Relaxed structures from a DFT study of the fcc Cu(001) / Al-terminated L12 Al3Sc(001) junction

They can include metastable forms and reference structures, such as a clean host or a free molecule. Learned potentials proposed many of the starting structures, and made any amorphous part.

The stack (Al40Cu88Sc10), relaxed in r2SCAN under constraints:
138
Lattice="9.1271 0 0 0 9.1271 0 0 0 35" pbc="T T F"
Cu 7.372 0.351 6.5
Cu 3.861 1.053 6.5
Cu 0.351 1.755 6.5
Cu 5.968 2.457 6.5
Cu 2.457 3.159 6.5
Cu 8.074 3.861 6.5
Cu 4.564 4.564 6.5
Cu 1.053 5.266 6.5
Cu 6.67 5.968 6.5
Cu 3.159 6.67 6.5
Cu 8.776 7.372 6.5
Cu 5.266 8.074 6.5
Cu 1.755 8.776 6.5
Cu 0 0 8.285
Cu 5.617 0.702 8.285
Cu 2.106 1.404 8.285
Cu 7.723 2.106 8.285
Cu 4.212 2.808 8.285
Cu 0.702 3.51 8.285
Cu 6.319 4.212 8.285
Cu 2.808 4.915 8.285
Cu 8.425 5.617 8.285
Cu 4.915 6.319 8.285
Cu 1.404 7.021 8.285
Cu 7.021 7.723 8.285
Cu 3.51 8.425 8.285
Cu 7.372 0.351 10.069
Cu 3.861 1.053 10.069
Cu 0.351 1.755 10.069
Cu 5.968 2.457 10.069
Cu 2.457 3.159 10.069
Cu 8.074 3.861 10.069
Cu 4.564 4.564 10.069
Cu 1.053 5.266 10.069
Cu 6.67 5.968 10.069
Cu 3.159 6.67 10.069
Cu 8.776 7.372 10.069
Cu 5.266 8.074 10.069
Cu 1.755 8.776 10.069
Cu 5.617 0.703 11.827
Cu 2.068 1.416 11.846
Cu 7.75 2.148 11.841
Cu 4.171 2.835 11.841
Cu 6.33 4.25 11.846
Cu 4.905 6.282 11.845
Cu 7.063 7.697 11.84
Cu 3.483 8.383 11.84
Cu 0.036 9.116 11.847
Cu 0.698 3.55 11.895
Cu 2.77 4.911 11.894
Cu 8.464 5.62 11.895
Cu 1.407 6.981 11.895
Cu 7.438 0.379 13.517
Cu 3.791 1.028 13.513
Cu 5.943 2.527 13.517
Cu 5.294 8.006 13.515
Cu 0.344 1.813 13.658
Cu 2.394 3.15 13.721
Cu 8.064 3.923 13.725
Cu 4.508 4.558 13.655
Cu 6.73 5.975 13.656
Cu 3.171 6.606 13.719
Cu 8.838 7.382 13.723
Cu 1.762 8.718 13.656
Cu 1.052 5.265 13.862
Cu 5.61 0.704 15.02
Cu 9.105 0.173 15.406
Cu 2.133 1.228 15.407
Cu 7.521 2.14 15.37
Cu 4.177 2.614 15.361
Cu 6.147 4.191 15.407
Cu 5.094 6.345 15.406
Cu 7.056 7.93 15.368
Cu 3.708 8.385 15.36
Cu 0.52 3.434 15.634
Cu 2.883 4.731 15.63
Cu 8.353 5.805 15.637
Cu 1.592 7.089 15.629
Cu 2.244 2.728 17.226
Cu 7.651 4.081 17.227
Cu 3.594 6.443 17.227
Cu 9.014 7.802 17.231
Cu 5.657 0.687 17.319
Cu 1.061 5.262 17.331
Cu 8.443 1.556 17.469
Cu 4.766 3.512 17.468
Cu 6.495 7.007 17.469
Cu 2.804 8.959 17.467
Al 3.829 1.629 18.843
Al 0.283 3.405 18.836
Al 2.919 4.481 18.836
Al 8.337 6.041 18.838
Al 1.844 7.116 18.841
Al 4.693 8.02 18.847
Al 1.065 0.698 18.864
Al 6.566 2.501 18.852
Al 5.628 5.26 18.86
Al 7.44 8.884 18.86
Al 5.629 0.696 20.927
Al 1.993 2.529 20.925
Al 7.462 4.333 20.927
Al 3.795 6.186 20.926
Al 0.139 7.99 20.931
Sc 8.379 1.604 20.955
Sc 4.721 3.445 20.952
Sc 1.065 5.259 20.985
Sc 6.536 7.073 20.954
Sc 2.88 8.916 20.952
Al 1.066 0.696 23.018
Al 3.806 1.61 23.016
Al 6.542 2.519 23.018
Al 0.152 3.432 23.02
Al 2.894 4.346 23.02
Al 5.629 5.259 23.018
Al 8.364 6.173 23.02
Al 1.98 7.088 23.02
Al 4.715 8.001 23.018
Al 7.451 8.91 23.018
Al 5.629 0.696 25.078
Sc 8.367 1.609 25.078
Al 1.978 2.521 25.078
Sc 4.716 3.434 25.078
Al 7.454 4.347 25.078
Sc 1.065 5.26 25.078
Al 3.804 6.172 25.078
Sc 6.542 7.085 25.078
Al 0.153 7.998 25.078
Sc 2.891 8.91 25.078
Al 1.065 0.696 27.122
Al 3.804 1.609 27.122
Al 6.542 2.521 27.122
Al 0.153 3.434 27.122
Al 2.891 4.347 27.122
Al 5.629 5.26 27.122
Al 8.367 6.172 27.122
Al 1.978 7.085 27.122
Al 4.716 7.998 27.122
Al 7.454 8.91 27.122

One of the parted halves (Cu91), relaxed in r2SCAN with the first 39 atoms held:
91
Lattice="9.1271 0 0 0 9.1271 0 0 0 35" pbc="T T F"
Cu 7.372 0.351 6.5
Cu 3.861 1.053 6.5
Cu 0.351 1.755 6.5
Cu 5.968 2.457 6.5
Cu 2.457 3.159 6.5
Cu 8.074 3.861 6.5
Cu 4.564 4.564 6.5
Cu 1.053 5.266 6.5
Cu 6.67 5.968 6.5
Cu 3.159 6.67 6.5
Cu 8.776 7.372 6.5
Cu 5.266 8.074 6.5
Cu 1.755 8.776 6.5
Cu 0 0 8.285
Cu 5.617 0.702 8.285
Cu 2.106 1.404 8.285
Cu 7.723 2.106 8.285
Cu 4.212 2.808 8.285
Cu 0.702 3.51 8.285
Cu 6.319 4.212 8.285
Cu 2.808 4.915 8.285
Cu 8.425 5.617 8.285
Cu 4.915 6.319 8.285
Cu 1.404 7.021 8.285
Cu 7.021 7.723 8.285
Cu 3.51 8.425 8.285
Cu 7.372 0.351 10.069
Cu 3.861 1.053 10.069
Cu 0.351 1.755 10.069
Cu 5.968 2.457 10.069
Cu 2.457 3.159 10.069
Cu 8.074 3.861 10.069
Cu 4.564 4.564 10.069
Cu 1.053 5.266 10.069
Cu 6.67 5.968 10.069
Cu 3.159 6.67 10.069
Cu 8.776 7.372 10.069
Cu 5.266 8.074 10.069
Cu 1.755 8.776 10.069
Cu 9.126 -0.001 11.86
Cu 5.615 0.702 11.86
Cu 2.104 1.404 11.861
Cu 7.722 2.106 11.86
Cu 4.211 2.808 11.86
Cu 0.702 3.51 11.861
Cu 6.318 4.211 11.86
Cu 2.808 4.915 11.86
Cu 8.424 5.616 11.86
Cu 4.914 6.318 11.86
Cu 1.404 7.021 11.861
Cu 7.02 7.721 11.86
Cu 3.51 8.425 11.861
Cu 7.371 0.35 13.65
Cu 0.349 1.754 13.65
Cu 5.965 2.457 13.65
Cu 2.455 3.159 13.65
Cu 3.859 1.052 13.65
Cu 8.072 3.86 13.651
Cu 4.562 4.562 13.65
Cu 1.052 5.266 13.65
Cu 6.669 5.967 13.65
Cu 3.158 6.669 13.65
Cu 8.775 7.371 13.651
Cu 5.265 8.073 13.65
Cu 1.753 8.775 13.651
Cu 5.615 0.7 15.447
Cu 2.104 1.403 15.447
Cu 7.721 2.105 15.449
Cu 4.211 2.808 15.446
Cu 0.701 3.508 15.449
Cu 6.317 4.211 15.448
Cu 2.806 4.914 15.447
Cu 8.423 5.615 15.449
Cu 4.913 6.318 15.447
Cu 1.402 7.019 15.448
Cu 7.019 7.721 15.449
Cu 3.509 8.425 15.447
Cu 9.125 9.125 15.448
Cu 7.369 0.35 17.18
Cu 3.859 1.051 17.177
Cu 0.35 1.754 17.181
Cu 5.963 2.456 17.177
Cu 2.457 3.158 17.177
Cu 8.072 3.859 17.181
Cu 4.56 4.563 17.178
Cu 1.052 5.264 17.179
Cu 6.668 5.966 17.179
Cu 3.158 6.67 17.178
Cu 8.774 7.37 17.179
Cu 5.263 8.072 17.178
Cu 1.754 8.775 17.179

One of the parted halves (Al40Sc10), relaxed in r2SCAN with the first 20 atoms held:
50
Lattice="9.1271 0 0 0 9.1271 0 0 0 35" pbc="T T F"
Al 3.938 0.541 25.445
Sc 6.676 1.454 25.445
Al 0.287 2.367 25.445
Sc 3.025 3.279 25.445
Al 5.763 4.192 25.445
Sc 8.501 5.105 25.445
Al 2.112 6.017 25.445
Sc 4.85 6.93 25.445
Al 7.589 7.843 25.445
Sc 1.2 8.755 25.445
Al 8.501 0.541 27.489
Al 2.112 1.454 27.489
Al 4.85 2.367 27.489
Al 7.589 3.279 27.489
Al 1.2 4.192 27.489
Al 3.938 5.105 27.489
Al 6.676 6.017 27.489
Al 0.287 6.93 27.489
Al 3.025 7.843 27.489
Al 5.763 8.755 27.489
Al 8.502 0.539 19.249
Al 2.119 1.45 19.247
Al 4.85 2.366 19.248
Al 7.588 3.279 19.245
Al 1.2 4.193 19.25
Al 3.933 5.107 19.249
Al 6.675 6.016 19.25
Al 3.025 7.843 19.248
Al 0.286 6.931 19.253
Al 5.77 8.753 19.252
Al 3.939 0.541 21.29
Sc 6.677 1.454 21.338
Al 0.288 2.366 21.286
Sc 3.025 3.279 21.337
Al 5.763 4.192 21.289
Sc 8.501 5.104 21.337
Al 2.112 6.017 21.292
Sc 4.85 6.93 21.338
Al 7.589 7.843 21.294
Sc 1.201 8.755 21.339
Al 8.502 0.542 23.384
Al 2.113 1.454 23.384
Al 4.851 2.367 23.384
Al 7.589 3.279 23.383
Al 1.2 4.191 23.384
Al 3.938 5.104 23.384
Al 6.676 6.017 23.384
Al 0.287 6.93 23.384
Al 3.025 7.843 23.384
Al 5.763 8.756 23.384
